Relaxed structures: CrPd3Au2

In CrPd3Au2, one Pd atom in 12 (next to 6 Au, 2 Cr and 4 Pd) was replaced by Co, Ag or Pt. All runs used one cell of 24 atoms, in which the atoms and the lattice relaxed.

CrPd3Au2 (P2/m), spin-polarized, relaxed in r2SCAN:
{"group": "P2/m", "cell": {"a": 3.994, "b": 3.907, "c": 6.355, "beta": 108.16}, "sites": [["Au", "2m", 0.3365, 0, 0.6742], ["Cr", "1a", 0, 0, 0], ["Pd", "1e", 0.5, 0.5, 0], ["Pd", "2n", 0.1648, 0.5, 0.328]]}

CrPd3Au2 (P2/m), spin-polarized, relaxed in HSE06:
{"group": "P2/m", "cell": {"a": 4.028, "b": 3.885, "c": 6.41, "beta": 108.19}, "sites": [["Au", "2m", 0.3376, 0, 0.6755], ["Cr", "1a", 0, 0, 0], ["Pd", "1e", 0.5, 0.5, 0], ["Pd", "2n", 0.1657, 0.5, 0.3324]]}

CrPd3Au2 (P2/m), spin-polarized, relaxed in HISS:
{"group": "P2/m", "cell": {"a": 4.07, "b": 3.834, "c": 6.464, "beta": 108.14}, "sites": [["Au", "2m", 0.3361, 0, 0.6736], ["Cr", "1a", 0, 0, 0], ["Pd", "1e", 0.5, 0.5, 0], ["Pd", "2n", 0.1663, 0.5, 0.3328]]}

Co substituting for Pd (next to 6 Au, 2 Cr and 4 Pd) in CrPd3Au2 (P2/m), 1 in 12, spin-polarized, relaxed in PBEsol:
24
Lattice="-1.9551 -5.9424 3.8582 -1.9533 -5.9499 -3.869 7.8453 -0.0095 -0.0018" pbc="T T T"
Pd -1.938 -7.911 -1.941
Pd 1.96 -7.909 -1.943
Pd 3.938 -5.953 -1.938
Pd 0.001 -5.944 -1.936
Pd 1.961 -4.018 -1.937
Pd 5.892 -4.013 -1.926
Au -1.93 -9.953 -0.024
Au 1.949 -9.964 -0.029
Au 0.008 -7.897 -0.019
Au 3.936 -7.894 -0.011
Cr 1.966 -5.962 -0.017
Cr 5.891 -5.947 -0.011
Au 0.045 -4.006 0.02
Au 3.884 -4.019 0.022
Au 1.968 -1.946 0.009
Au 5.886 -1.945 -0.002
Pd 1.97 -7.912 1.921
Pd -1.948 -7.847 1.923
Pd 0.081 -5.928 1.92
Pd 3.856 -5.933 1.921
Pd 5.886 -4.043 1.922
Co 1.966 -4.005 1.963
Cr 1.964 -5.926 3.838
Cr -1.953 -5.94 3.852

Ag substituting for Pd (next to 6 Au, 2 Cr and 4 Pd) in CrPd3Au2 (P2/m), 1 in 12, spin-polarized, relaxed in PBEsol:
24
Lattice="-1.968 -5.9784 3.8733 -1.968 -5.9784 -3.8733 7.9099 -0.0126 0" pbc="T T T"
Cr 1.989 -6.018 -3.829
Pd -1.973 -7.919 -1.937
Pd 2.002 -7.938 -1.937
Pd 0.002 -5.993 -1.937
Pd 3.971 -5.99 -1.937
Pd 1.981 -4.042 -1.937
Pd 5.938 -4.045 -1.937
Au -1.969 -10.013 0.015
Au 1.997 -10.018 0.014
Au 0.011 -7.919 0.017
Au 3.973 -7.938 0.004
Cr 1.989 -6.018 -0.045
Cr 5.94 -5.99 0.007
Au -0.001 -4.034 -0.015
Au 3.965 -4.04 -0.014
Au 5.941 -1.96 -0.004
Au 1.979 -1.941 -0.017
Pd -1.966 -7.917 1.937
Pd 1.995 -7.928 1.937
Pd 0.026 -5.971 1.937
Pd 3.947 -5.984 1.937
Pd 5.937 -4.051 1.937
Ag 1.982 -3.989 1.937
Cr 5.94 -5.99 3.866

Ag substituting for Pd (next to 6 Au, 2 Cr and 4 Pd) in CrPd3Au2 (P2/m), 1 in 12, spin-polarized, relaxed in r2SCAN:
24
Lattice="-1.9903 -6.0629 3.9147 -1.9903 -6.0629 -3.9147 7.9928 -0.0105 0" pbc="T T T"
Cr 2.009 -6.098 -3.872
Pd -1.992 -8.05 -1.957
Pd 2.02 -8.072 -1.957
Pd 0.002 -6.078 -1.957
Pd 4.011 -6.076 -1.957
Pd 1.999 -4.078 -1.957
Pd 5.998 -4.084 -1.957
Au -1.995 -10.154 0.017
Au 2.016 -10.16 0.017
Au 0.01 -8.028 0.019
Au 4.012 -8.048 0.004
Cr 2.009 -6.098 -0.043
Cr 6 -6.074 0.007
Au -0.005 -4.091 -0.017
Au 4.007 -4.097 -0.017
Au 2 -1.965 -0.019
Au 6.003 -1.985 -0.004
Pd 2.015 -8.053 1.957
Pd -1.988 -8.045 1.957
Pd 0.024 -6.05 1.957
Pd 3.986 -6.064 1.957
Pd 5.996 -4.088 1.957
Ag 2.001 -4.036 1.957
Cr 6 -6.074 3.908

Ag substituting for Pd (next to 6 Au, 2 Cr and 4 Pd) in CrPd3Au2 (P2/m), 1 in 12, spin-polarized, relaxed in HSE06:
24
Lattice="-2.0161 -6.1163 3.8815 -2.0161 -6.1163 -3.8814 8.0827 -0.0062 0" pbc="T T T"
Cr 2.03 -6.152 -3.829
Pd 2.036 -8.173 -1.941
Pd -2.017 -8.122 -1.941
Pd -0.002 -6.128 -1.941
Pd 4.055 -6.137 -1.94
Pd 2.018 -4.089 -1.941
Pd 6.064 -4.119 -1.941
Cr 2.03 -6.152 -0.052
Au 2.02 -10.25 0.022
Au -2.012 -10.225 0.022
Au 0.021 -8.091 0.024
Au 4.038 -8.13 0.005
Cr 6.064 -6.122 0.007
Au 0.004 -4.109 -0.022
Au 4.036 -4.134 -0.022
Au 2.037 -1.974 -0.024
Au 6.054 -2.013 -0.005
Pd -2.017 -8.11 1.941
Pd 2.036 -8.144 1.941
Pd 0.024 -6.089 1.94
Pd 4.025 -6.115 1.941
Ag 2.018 -4.053 1.941
Pd 6.063 -4.118 1.941
Cr 6.064 -6.122 3.874

Ag substituting for Pd (next to 6 Au, 2 Cr and 4 Pd) in CrPd3Au2 (P2/m), 1 in 12, spin-polarized, relaxed in HISS:
24
Lattice="-2.0271 -6.1297 3.8946 -2.0271 -6.1297 -3.8946 8.0868 0.0071 0" pbc="T T T"
Cr 2.02 -6.16 -3.835
Pd -2.032 -8.174 -1.947
Pd 2.018 -8.191 -1.947
Pd -0.015 -6.145 -1.948
Pd 4.048 -6.134 -1.947
Pd 2.017 -4.088 -1.947
Pd 6.062 -4.08 -1.947
Cr 2.02 -6.16 -0.059
Au -2.039 -10.259 0.024
Au 2.025 -10.26 0.022
Au -0.012 -8.106 0.027
Au 4.037 -8.122 0.004
Cr 6.056 -6.122 0.011
Au -0.012 -4.13 -0.024
Au 4.052 -4.13 -0.022
Au 2.015 -1.977 -0.027
Au 6.064 -1.992 -0.004
Pd -2.033 -8.157 1.947
Pd 2.018 -8.159 1.947
Pd 0.025 -6.101 1.948
Pd 4.008 -6.112 1.947
Ag 2.017 -4.05 1.947
Pd 6.062 -4.089 1.947
Cr 6.057 -6.122 3.884

Pt substituting for Pd (next to 6 Au, 2 Cr and 4 Pd) in CrPd3Au2 (P2/m), 1 in 12, spin-polarized, relaxed in PBEsol:
24
Lattice="-1.9706 -5.9487 3.8649 -1.9706 -5.9487 -3.8649 7.9183 -0.012 0" pbc="T T T"
Cr -1.971 -5.952 -3.859
Pd -1.959 -7.89 -1.932
Pd 1.986 -7.892 -1.932
Pd 3.963 -5.962 -1.932
Pd 0.013 -5.949 -1.932
Pd 1.985 -4.02 -1.932
Pd 5.943 -4.027 -1.932
Au -1.974 -9.958 0.005
Au 2.001 -9.966 0.006
Au 0.016 -7.89 0.001
Au 3.971 -7.895 -0.002
Cr -1.971 -5.952 -0.006
Cr 1.989 -5.941 0.015
Au -0.003 -4.009 -0.005
Au 3.971 -4.017 -0.006
Au 1.986 -1.942 -0.001
Au 5.941 -1.946 0.002
Pd -1.967 -7.878 1.932
Pd 1.994 -7.886 1.932
Pd -0.003 -5.953 1.932
Pd 3.981 -5.958 1.932
Pt 1.984 -4.053 1.932
Pd 5.943 -4.022 1.932
Cr 1.989 -5.941 3.85

Pt substituting for Pd (next to 6 Au, 2 Cr and 4 Pd) in CrPd3Au2 (P2/m), 1 in 12, spin-polarized, relaxed in r2SCAN:
24
Lattice="-1.9905 -6.0281 3.9105 -1.9905 -6.0281 -3.9105 7.9926 -0.0103 0" pbc="T T T"
Cr -1.991 -6.031 -3.904
Pd -1.977 -8.017 -1.955
Pd 2.003 -8.009 -1.955
Pd 0.01 -6.027 -1.955
Pd 4.001 -6.04 -1.955
Pd 2.001 -4.057 -1.955
Pd 5.996 -4.059 -1.955
Au -1.996 -10.092 0.005
Au 2.017 -10.097 0.005
Au 0.014 -7.996 0.001
Au 4.008 -7.998 -0.003
Cr -1.991 -6.031 -0.007
Cr 2.006 -6.019 0.015
Au -0.006 -4.063 -0.005
Au 4.007 -4.069 -0.005
Au 2.004 -1.967 -0.001
Au 5.998 -1.969 0.003
Pd -1.986 -7.999 1.955
Pd 2.012 -8.01 1.955
Pd -0.003 -6.033 1.955
Pd 4.017 -6.036 1.955
Pt 2.001 -4.092 1.955
Pd 5.996 -4.056 1.955
Cr 2.006 -6.019 3.895

Pt substituting for Pd (next to 6 Au, 2 Cr and 4 Pd) in CrPd3Au2 (P2/m), 1 in 12, spin-polarized, relaxed in HSE06:
24
Lattice="-2.038 -6.0938 3.8408 -2.038 -6.0938 -3.8408 8.1479 0.0015 0" pbc="T T T"
Cr -2.038 -6.095 -3.835
Pd -2.027 -8.127 -1.92
Pd 2.031 -8.072 -1.92
Pd 0.005 -6.101 -1.92
Pd 4.066 -6.086 -1.92
Pd 2.034 -4.098 -1.92
Pd 6.108 -4.072 -1.92
Au -2.062 -10.201 0.005
Au 2.055 -10.179 0.001
Au -0.014 -8.101 -0.001
Au 4.09 -8.075 -0.002
Cr -2.038 -6.095 -0.005
Cr 2.036 -6.076 0.015
Au -0.024 -4.107 -0.005
Au 4.093 -4.084 -0.001
Au 2.025 -2.007 0.001
Au 6.128 -1.98 0.002
Pd -2.036 -8.109 1.92
Pd 2.039 -8.094 1.92
Pd -0.005 -6.104 1.92
Pd 4.074 -6.082 1.92
Pt 2.034 -4.144 1.92
Pd 6.107 -4.067 1.92
Cr 2.036 -6.076 3.826

Pt substituting for Pd (next to 6 Au, 2 Cr and 4 Pd) in CrPd3Au2 (P2/m), 1 in 12, spin-polarized, relaxed in HISS:
24
Lattice="-2.0456 -6.1427 3.8364 -2.0456 -6.1427 -3.8364 8.1352 0.0156 0" pbc="T T T"
Cr -2.046 -6.143 -3.835
Pd -2.044 -8.19 -1.918
Pd 2.014 -8.176 -1.918
Pd -0.011 -6.133 -1.918
Pd 4.057 -6.134 -1.918
Pd 2.025 -4.091 -1.918
Pd 6.094 -4.086 -1.918
Au -2.052 -10.278 0
Au 2.018 -10.27 0.001
Au -0.019 -8.142 -0.001
Au 4.049 -8.136 -0.002
Cr -2.046 -6.143 -0.002
Cr 2.023 -6.128 0.01
Au -0.007 -4.135 0
Au 4.063 -4.127 -0.001
Au 2.027 -1.999 0.001
Au 6.095 -1.993 0.002
Pd -2.05 -8.177 1.918
Pd 2.019 -8.184 1.918
Pd -0.008 -6.142 1.918
Pd 4.052 -6.131 1.918
Pt 2.026 -4.1 1.918
Pd 6.092 -4.088 1.918
Cr 2.023 -6.128 3.826
